Relaxed structures from a DFT study of the aqueous equilibrium [YF4(H2O)3]⁻ ⇌ [YF4(OH)(H2O)]²⁻ + H2O + H⁺

They can include metastable forms and fragments. Learned potentials proposed many of the starting structures.

A dissolved species (4 F, 4 H, 2 O and 1 Y atoms, charge -1, singlet), relaxed in B3LYP-D4 in a continuum of water:
11
pbc="F F F"
Y -0.901 -0.515 0.122
F -0.102 -1.452 -1.647
F -2.858 -0.108 -0.619
F -0.953 0.824 1.809
F -1.346 -2.314 1.174
O 1.458 -0.71 0.866
O -0.074 1.505 -1.043
H 2.146 -0.849 0.197
H 1.799 -0.008 1.443
H 0.282 2.243 -0.523
H 0.55 1.384 -1.777

A dissolved species (4 F, 2 H, 1 O and 1 Y atoms, charge -1, singlet), relaxed in B3LYP-D4 in a continuum of water:
8
pbc="F F F"
Y -0.383 0.186 0.755
F 1.083 1.715 0.713
F -2.156 0.509 -0.365
F -1.201 0.688 2.654
F 0.245 -1.763 1.306
O 0.513 -0.533 -1.438
H 1.408 -0.91 -1.457
H 0.492 0.108 -2.168

A dissolved species (4 F and 1 Y atoms, charge -1, singlet), relaxed in B3LYP-D4 in a continuum of water:
5
pbc="F F F"
Y -0.003 0.003 -0.007
F 1.204 -1.72 0.089
F -1.855 -0.387 0.913
F 0.959 1.563 1.025
F -0.305 0.541 -2.02

A dissolved species (4 F, 4 H, 2 O and 1 Y atoms, charge -1, singlet), relaxed in B3LYP-D4 in a continuum of water:
11
pbc="F F F"
Y -1.026 0.079 0.064
F -0.628 -1.669 1.259
F -0.542 1.779 -1.167
F -2.292 1.099 1.443
F -2.574 -0.744 -1.15
O 0.63 -0.997 -1.434
O 0.947 0.886 1.324
H 1.252 -0.438 -1.926
H 1.564 1.505 0.903
H 1.505 0.232 1.774
H 1.162 -1.732 -1.091

A dissolved species (4 F, 6 H, 3 O and 1 Y atoms, charge -1, singlet), relaxed in B3LYP-D4 in a continuum of water:
14
pbc="F F F"
Y 0.376 -0.097 -0.713
F 2.337 0.544 -1.293
F 1.005 -2.142 -0.899
F -0.265 0.042 -2.749
F -1.377 1.213 -0.182
O -1.861 -1.353 -0.394
O 0.907 1.918 0.833
O 0.404 -0.795 1.66
H -2.247 -1.749 -1.19
H -2.279 -0.472 -0.31
H -0.028 2.179 0.706
H 1.433 2.605 0.397
H 0.874 -0.205 2.27
H 0.722 -1.689 1.863

A dissolved species with 12 outer waters (4 F, 28 H, 14 O and 1 Y atoms, charge -1, singlet), relaxed in B3LYP-D4 in a continuum of water:
47
pbc="F F F"
Y -0.455 -0.616 -0.36
F 0.314 -0.584 -2.413
F -2.378 0.173 -0.972
F -1.029 -0.387 1.757
F -1.027 -2.677 -0.545
O 1.73 -1.212 0.527
O 0.47 1.552 -0.078
H 1.869 -2.165 0.789
H 1.843 -0.698 1.359
H -0.096 2.335 0.153
H 1.209 1.879 -0.644
O 1.386 -2.13 4.556
H 1.392 -1.899 5.497
H 1.46 -1.269 4.081
O -2.966 2.764 -1.343
H -2.525 2.984 -2.199
H -2.795 1.802 -1.219
O 2.982 -0.477 -1.89
H 2.806 -0.744 -0.963
H 2.089 -0.579 -2.289
O -1.177 -2.5 3.453
H -0.317 -2.426 3.923
H -1.187 -1.72 2.852
O -0.592 -4.344 1.472
H -0.848 -3.765 2.231
H -0.809 -3.791 0.682
O 2.052 -3.767 1.288
H 2.434 -3.775 2.179
H 1.106 -4.056 1.41
O -4.506 -0.989 -2.117
H -5.069 -0.255 -2.404
H -3.728 -0.555 -1.698
O 0.555 1.742 -3.724
H 0.385 0.868 -3.3
H 1.267 2.118 -3.166
O -1.657 3.327 -3.713
H -0.837 2.767 -3.708
H -1.336 4.241 -3.741
O 2.537 2.204 -1.759
H 2.881 1.274 -1.802
H 3.288 2.766 -1.517
O 1.321 0.09 2.935
H 0.392 0.066 2.602
H 1.51 1.015 3.15
O -1.198 3.583 0.532
H -1.889 3.375 -0.156
H -0.856 4.458 0.293

A dissolved species with 12 outer waters (4 F, 30 H, 15 O and 1 Y atoms, charge -1, singlet), relaxed in B3LYP-D4 in a continuum of water:
50
pbc="F F F"
Y -0.332 0.215 -0.805
F 1.8 -0.239 -1.175
F -0.434 -1.88 0.005
F -0.17 1.248 -2.753
F -2.243 0.76 0.128
O -1.781 -1.018 -2.312
O -0.042 2.549 -0.263
O 0.644 0.333 1.496
H -1.706 -1.999 -2.282
H -1.75 -0.758 -3.261
H -0.421 2.84 0.591
H 0.832 3.001 -0.391
H 1.439 0.901 1.453
H 0.999 -0.56 1.746
O -1.171 0.352 3.664
H -0.521 0.447 2.934
H -2.009 0.102 3.204
O -1.88 2.819 1.842
H -1.639 2.379 2.674
H -2.147 2.075 1.256
O 2.41 3.576 -0.809
H 2.363 3.28 -1.752
H 2.86 2.837 -0.341
O -1.203 -3.675 -1.785
H -1.931 -4.205 -1.428
H -0.853 -3.166 -1.016
O 3.173 1.276 0.527
H 2.8 0.637 -0.128
H 4.037 0.922 0.786
O 2.053 2.601 -3.371
H 1.189 2.165 -3.179
H 2.676 1.841 -3.403
O -3.39 -0.478 2.202
H -3.065 -1.404 2.104
H -3.054 -0.032 1.39
O 3.469 0.188 -3.189
H 2.873 -0.033 -2.43
H 4.357 0.236 -2.805
O -1.332 0.103 -4.799
H -0.855 0.678 -4.149
H -2.058 0.648 -5.139
O -0.487 -2.28 4.083
H -0.437 -2.573 5.004
H -0.72 -1.317 4.103
O -2.124 -2.941 1.88
H -1.536 -2.588 1.176
H -1.588 -2.861 2.698
O 1.359 -2.249 1.994
H 0.75 -2.368 1.234
H 0.794 -2.382 2.786

A dissolved species with 12 outer waters (4 F, 34 H, 17 O and 1 Y atoms, charge -1, singlet), relaxed in B3LYP-D4 in a continuum of water:
56
pbc="F F F"
Y -0.298 0.873 0.262
F 0.861 1.636 -1.455
F 1.7 0.17 0.998
F -2.104 0.917 -0.998
F -0.689 3.015 0.553
O -4.286 1.635 0.365
O 1.641 4.233 1.166
O -0.389 1.296 2.71
H -3.513 1.367 -0.185
H -3.906 2.293 0.991
H 0.752 3.87 0.949
H 2.198 3.946 0.407
H 0.49 1.667 2.972
H -0.493 0.489 3.237
O 0.068 -1.182 -1.124
H 0.806 -1.041 -1.755
H -0.727 -1.375 -1.674
O -1.5 -0.88 1.377
H -0.824 -1.444 1.823
H -2.132 -1.49 0.911
O -2.911 3.5 1.93
H -2.061 3.385 1.436
H -3.197 4.403 1.731
O -3.353 -2.402 0.139
H -3.183 -2.137 -0.789
H -4.123 -1.858 0.433
O 0.849 -3.597 0.091
H 1.763 -3.656 -0.275
H 0.485 -2.801 -0.356
O 2.226 2.121 2.861
H 2.268 1.401 2.196
H 2.092 2.934 2.315
O 3.352 -3.463 -1.12
H 3.563 -2.552 -0.816
H 2.985 -3.332 -2.024
O -5.312 -0.747 1.153
H -4.971 0.156 0.913
H -6.197 -0.794 0.762
O 2.284 -0.251 -2.681
H 2.931 -0.404 -1.956
H 1.775 0.537 -2.377
O 0.808 -2.06 2.387
H 1.241 -1.263 2.015
H 0.894 -2.722 1.659
O -2.425 -1.334 -2.265
H -2.673 -1.294 -3.201
H -2.438 -0.403 -1.926
O 2.152 -2.867 -3.611
H 2.079 -1.911 -3.393
H 1.241 -3.198 -3.574
O 3.721 -0.79 -0.375
H 3.008 -0.417 0.205
H 4.551 -0.39 -0.078
O 3.003 3.133 -1.02
H 3.691 2.528 -0.705
H 2.225 2.553 -1.21

A dissolved species (4 F, 3 H, 2 O and 1 Y atoms, charge -2, singlet), relaxed in B3LYP-D4 in a continuum of water:
10
pbc="F F F"
Y -0.203 0.394 -0.163
F -2.278 -0.14 -0.596
F -0.718 0.593 1.95
F 1.9 0.711 0.347
F 0.412 -0.522 -2.047
O 0.12 -1.993 0.581
O -0.521 2.474 -0.848
H 0.179 3.141 -0.817
H 0.347 -2.136 1.513
H 0.761 -2.523 0.081

A dissolved species (4 F, 1 H, 1 O and 1 Y atoms, charge -2, singlet), relaxed in B3LYP-D4 in a continuum of water:
7
pbc="F F F"
Y -0.185 0.367 -0.073
F -0.738 1.553 1.63
F -0.99 0.769 -2.027
F 1.486 1.704 -0.498
F -1.841 -0.999 0.319
O 1.285 -1.254 0.207
H 0.982 -2.141 0.442

A dissolved species (4 F, 3 H, 2 O and 1 Y atoms, charge -2, singlet), relaxed in B3LYP-D4 in a continuum of water:
10
pbc="F F F"
Y 0.676 0.212 0.576
F -0.819 -0.042 2.137
F 1.663 -1.606 1.213
F 1.687 1.792 1.606
F 1.987 0.323 -1.158
O -0.981 1.222 -0.65
O -0.814 -1.367 -0.891
H -0.734 1.751 -1.421
H -1.49 -1.842 -0.385
H -1.174 -0.442 -1.027

A dissolved species (4 F, 3 H, 2 O and 1 Y atoms, charge -2, singlet), relaxed in B3LYP-D4 in a continuum of water:
10
pbc="F F F"
Y -0.707 0.447 0.381
F -1.732 -0.918 -0.972
F -1.25 2.116 -0.885
F 0.533 1.757 1.6
F -2.238 0.303 1.868
O 1.415 0.275 -1.126
O 0.777 -1.23 0.896
H 1.238 -0.103 -2.002
H 0.5 -2.143 0.739
H 1.464 -0.505 -0.499

A dissolved species (4 F, 5 H, 3 O and 1 Y atoms, charge -2, singlet), relaxed in B3LYP-D4 in a continuum of water:
13
pbc="F F F"
Y -0.292 -0.328 -0.186
F -2.372 -0.82 0.122
F 0.146 -2.432 0.352
F -0.353 -0.831 -2.306
F 0.855 1.53 -0.704
O 2.243 -1.116 -0.323
O -0.02 0.367 1.929
O -1.651 1.921 -0.931
H 1.815 -1.923 0.041
H 2.78 -0.759 0.4
H -0.402 -0.128 2.667
H -0.697 2.176 -0.906
H -2.052 2.344 -0.156

A dissolved species with 12 outer waters (4 F, 27 H, 14 O and 1 Y atoms, charge -2, singlet), relaxed in B3LYP-D4 in a continuum of water:
46
pbc="F F F"
Y 0.279 -0.694 1.071
F -1.874 -0.78 1.618
F 0.636 -0.055 3.115
F 2.418 -1.051 0.853
F -0.253 -1.373 -0.986
O 0.264 -3.091 1.531
O 0.304 1.337 0.165
H 0.383 2.171 0.662
H -0.658 -3.415 1.405
H 0.831 -3.603 0.899
O 2.135 4.375 -1.083
H 2.051 3.465 -1.465
H 1.777 4.965 -1.763
O -2.495 -3.373 1.205
H -2.597 -3.313 0.232
H -2.404 -2.428 1.465
O -2.213 4.22 0.122
H -2.191 3.376 -0.404
H -2.356 4.921 -0.531
O -1.93 1.875 -1.21
H -1.092 1.631 -0.718
H -2.575 1.178 -0.954
O -3.612 -0.191 -0.321
H -3.432 -0.965 -0.892
H -3.029 -0.361 0.458
O 1.831 1.757 -1.89
H 1.209 1.561 -1.104
H 1.277 1.677 -2.681
O 1.374 0.681 5.523
H 0.563 0.738 6.048
H 1.073 0.403 4.62
O 1.739 -2.536 -2.291
H 2.444 -1.863 -2.138
H 0.944 -2.11 -1.887
O 0.409 4.137 1.13
H 0.996 4.284 0.355
H -0.504 4.234 0.776
O 1.913 -4.341 -0.246
H 1.595 -5.196 -0.574
H 1.898 -3.737 -1.035
O -2.535 -2.546 -1.495
H -1.638 -2.135 -1.392
H -2.544 -2.962 -2.369
O 3.472 -0.489 -1.502
H 3.157 -0.696 -0.586
H 2.957 0.317 -1.736

A dissolved species with 12 outer waters (4 F, 27 H, 14 O and 1 Y atoms, charge -2, singlet), relaxed in B3LYP-D4 in a continuum of water:
46
pbc="F F F"
Y 0.303 0.77 0.097
F -1.855 0.326 0.073
F 0.213 1.089 2.293
F 2.476 1.157 0.258
F 0.624 0.06 -1.931
O 0.476 -1.616 0.615
O -0.117 2.88 -0.468
H 0.68 3.432 -0.528
H 0.292 -1.751 1.577
H 1.34 -2.068 0.392
O -0.311 -1.41 3.223
H -0.011 -0.485 3.074
H -1.267 -1.346 2.997
O -1.599 2.872 -2.752
H -1.029 2.893 -1.937
H -2.091 2.028 -2.678
O 2.865 3.73 -0.41
H 3.027 4.217 0.411
H 2.78 2.788 -0.13
O 4.436 -0.591 0.352
H 3.727 0.102 0.354
H 4.78 -0.605 1.258
O -2.019 1.747 3.585
H -1.157 1.567 3.136
H -1.829 1.667 4.532
O -1.515 -2.956 -0.758
H -0.819 -2.481 -0.242
H -1.871 -3.619 -0.148
O 2.76 -2.72 -0.236
H 3.422 -2.021 -0.021
H 2.519 -2.556 -1.183
O -2.161 4.065 0.743
H -2.738 4.347 0.018
H -1.377 3.636 0.287
O 1.852 -2.126 -2.76
H 1.381 -1.297 -2.49
H 1.136 -2.79 -2.887
O -2.896 -0.648 2.352
H -2.769 0.163 2.892
H -2.573 -0.365 1.465
O -2.985 0.4 -2.31
H -2.592 -0.318 -2.828
H -2.582 0.312 -1.411
O -0.251 -3.958 -2.964
H -0.735 -3.666 -2.15
H 0.059 -4.854 -2.762

A dissolved species with 12 outer waters (4 F, 29 H, 15 O and 1 Y atoms, charge -2, singlet), relaxed in B3LYP-D4 in a continuum of water:
49
pbc="F F F"
Y -0.307 0.155 -0.106
F -2.364 -0.304 -0.843
F -0.752 -1.783 0.929
F 0.355 -0.37 -2.135
F 1.268 1.734 0.096
O 1.848 -1.028 0.515
O -1.105 1.104 1.821
O -1.178 2.185 -1.249
H 1.748 -1.41 1.415
H 2.631 -0.43 0.543
H -1.897 0.658 2.156
H -0.641 2.968 -1.012
H -2.091 2.435 -0.961
O -3.571 3.066 -0.164
H -3.044 3.36 0.613
H -3.977 2.213 0.116
O -4.43 0.514 0.516
H -5.235 0.214 0.069
H -3.678 0.133 -0.012
O -2.469 -2.585 -2.263
H -1.805 -3.124 -1.782
H -2.468 -1.732 -1.77
O 2.361 -2.001 -2.064
H 1.579 -1.408 -2.24
H 2.361 -2.004 -1.085
O 0.397 4.225 0.067
H -0.309 4.171 0.75
H 0.86 3.357 0.149
O -1.702 3.628 1.811
H -1.837 3.933 2.719
H -1.46 2.637 1.873
O 4.39 -0.134 -2.302
H 4.166 0.452 -3.04
H 3.679 -0.823 -2.3
O 0.939 -1.972 2.977
H 0.189 -2.004 2.338
H 0.88 -1.062 3.356
O 3.776 0.936 0.211
H 4.025 0.649 -0.697
H 2.904 1.39 0.11
O 0.716 0.7 3.69
H 0.307 0.911 4.541
H 0.004 0.886 2.998
O -0.522 -3.871 -0.645
H -0.891 -4.639 -0.185
H -0.596 -3.122 0.002
O 2.019 -4.528 -3.108
H 2.143 -3.622 -2.734
H 2.784 -4.66 -3.685

A dissolved species with 12 outer waters (4 F, 29 H, 15 O and 1 Y atoms, charge -2, singlet), relaxed in B3LYP-D4 in a continuum of water:
49
pbc="F F F"
Y -0.635 0.48 -0.399
F -2.662 0.93 -1.119
F -1.498 -1.556 -0.427
F 0.022 0.199 -2.502
F 1.185 1.773 -0.309
O 1.185 -1.178 0.181
O -0.797 0.567 1.873
O -1.08 3.009 -0.002
H 0.767 -1.868 0.747
H 1.965 -0.839 0.695
H -1.087 -0.218 2.371
H -0.132 3.16 0.156
H -1.519 3.083 0.876
O -0.478 0.07 -5.14
H 0.431 -0.083 -5.474
H -0.358 0.127 -4.164
O 3.328 -0.147 1.492
H 2.761 0.455 2.034
H 3.59 0.372 0.698
O 2.263 -0.416 -5.793
H 2.473 -0.375 -4.825
H 2.699 0.358 -6.178
O 1.499 1.336 2.931
H 1.466 1.099 3.869
H 0.614 1.029 2.548
O 3.643 1.27 -0.928
H 2.718 1.552 -0.694
H 3.483 0.685 -1.699
O -4.272 -1.303 2.089
H -4.296 -0.397 1.677
H -5.064 -1.35 2.644
O -1.89 -1.717 3.337
H -1.997 -1.729 4.299
H -2.799 -1.581 2.962
O 2.5 -2.703 -1.712
H 3.329 -2.986 -1.298
H 2.018 -2.209 -1.003
O -0.452 -3.098 1.371
H -0.953 -2.628 0.653
H -0.862 -2.741 2.187
O 2.585 -0.299 -3.082
H 2.679 -1.201 -2.697
H 1.652 -0.057 -2.858
O -4.285 1.157 0.943
H -3.714 1.075 0.134
H -3.747 1.71 1.551
O -2.347 2.543 2.399
H -2.211 2.904 3.286
H -1.72 1.736 2.302

A dissolved species with 12 outer waters (4 F, 33 H, 17 O and 1 Y atoms, charge -2, singlet), relaxed in B3LYP-D4 in a continuum of water:
55
pbc="F F F"
Y -0.792 -0.122 0.077
F -2.918 -0.384 -0.385
F -0.622 -2.281 0.042
F -0.271 -0.346 -2.098
F 0.987 1.224 -0.025
O 1.884 -1.511 2.687
O -0.488 -0.351 2.283
O -1.715 2.089 0.718
H 1.866 -2.264 2.051
H 1 -1.054 2.55
H -1.105 -0.979 2.707
H -1.292 2.781 0.165
H -1.355 2.249 1.628
O -1.747 1.215 -3.746
H -1.163 0.656 -3.185
H -2.569 1.302 -3.211
O 2.319 -1.161 -2.416
H 2.816 -0.606 -1.773
H 1.382 -0.882 -2.313
O -0.517 2.1 3.203
H 0.406 2.358 2.996
H -0.524 1.119 2.96
O 2.932 -3.662 -1.534
H 3.897 -3.651 -1.444
H 2.698 -2.761 -1.883
O 2.107 2.467 2.125
H 1.677 2.089 1.328
H 2.788 1.793 2.335
O -2.406 -2.244 3.377
H -3.067 -2.187 2.643
H -2.852 -1.852 4.142
O -4.126 -2.103 1.227
H -4.998 -1.747 1.452
H -3.729 -1.444 0.606
O 0.063 3.593 -0.862
H 0.531 4.319 -0.424
H 0.562 2.776 -0.626
O -3.983 1.351 -2.081
H -3.634 0.719 -1.405
H -4.012 2.208 -1.63
O 3.51 0.568 -0.581
H 2.592 0.887 -0.421
H 3.814 0.337 0.323
O -0.511 3.698 -3.612
H -0.962 2.825 -3.705
H -0.265 3.727 -2.663
O 3.842 0.23 2.195
H 3.146 -0.46 2.4
H 4.608 0.008 2.745
O 1.509 -3.587 0.867
H 2.078 -3.639 0.066
H 0.684 -3.142 0.547
O -1.408 -2.461 -3.337
H -0.994 -1.694 -2.882
H -1.676 -2.114 -4.2

A dissolved species with 12 outer waters (4 F, 33 H, 17 O and 1 Y atoms, charge -2, singlet), relaxed in B3LYP-D4 in a continuum of water:
55
pbc="F F F"
Y -0.305 -0.535 0.115
F -2.152 -0.322 1.258
F -0.472 -2.728 -0.065
F -1.451 -0.464 -1.789
F 0.044 1.631 0.252
O 3.676 -0.87 1.633
O 1.023 -0.917 1.894
O -1.2 3.218 2.002
H 3.815 -1.762 1.247
H 2.68 -0.831 1.754
H 1.017 -1.849 2.166
H -0.695 2.683 1.345
H -1.506 2.54 2.649
O -3.687 0.927 -2.116
H -2.863 0.386 -2.041
H -4.04 0.935 -1.194
O 1.59 -0.419 -1.408
H 2.383 0.093 -1.087
H 1.286 0.03 -2.238
O 2.671 -2.92 -1.991
H 1.871 -3.491 -2.072
H 2.301 -2.021 -1.834
O 3.651 -3.426 0.473
H 4.377 -4.065 0.427
H 3.349 -3.285 -0.466
O 0.258 -4.298 -2.051
H 0.304 -5.199 -1.699
H -0.082 -3.746 -1.302
O -4.367 1.062 0.575
H -3.574 0.553 0.86
H -4.102 2.009 0.655
O 0.245 0.776 -3.473
H 0.191 1.673 -3.06
H -0.488 0.292 -3.029
O -2.78 3.466 -2.11
H -3.191 3.989 -2.815
H -3.139 2.54 -2.208
O 3.736 0.858 -0.414
H 4.529 0.712 -0.952
H 3.824 0.233 0.36
O -3.515 3.713 0.597
H -2.668 3.593 1.096
H -3.251 3.739 -0.349
O 0.733 0.455 4.113
H 1.266 1.258 4.016
H 0.877 -0.062 3.255
O 1.159 -4.033 1.677
H 0.546 -3.614 1.033
H 2.05 -3.883 1.294
O -0.021 3.101 -1.993
H -0.981 3.299 -2.083
H 0.04 2.601 -1.146
O -1.919 1.04 3.592
H -0.99 0.839 3.861
H -2.052 0.494 2.785
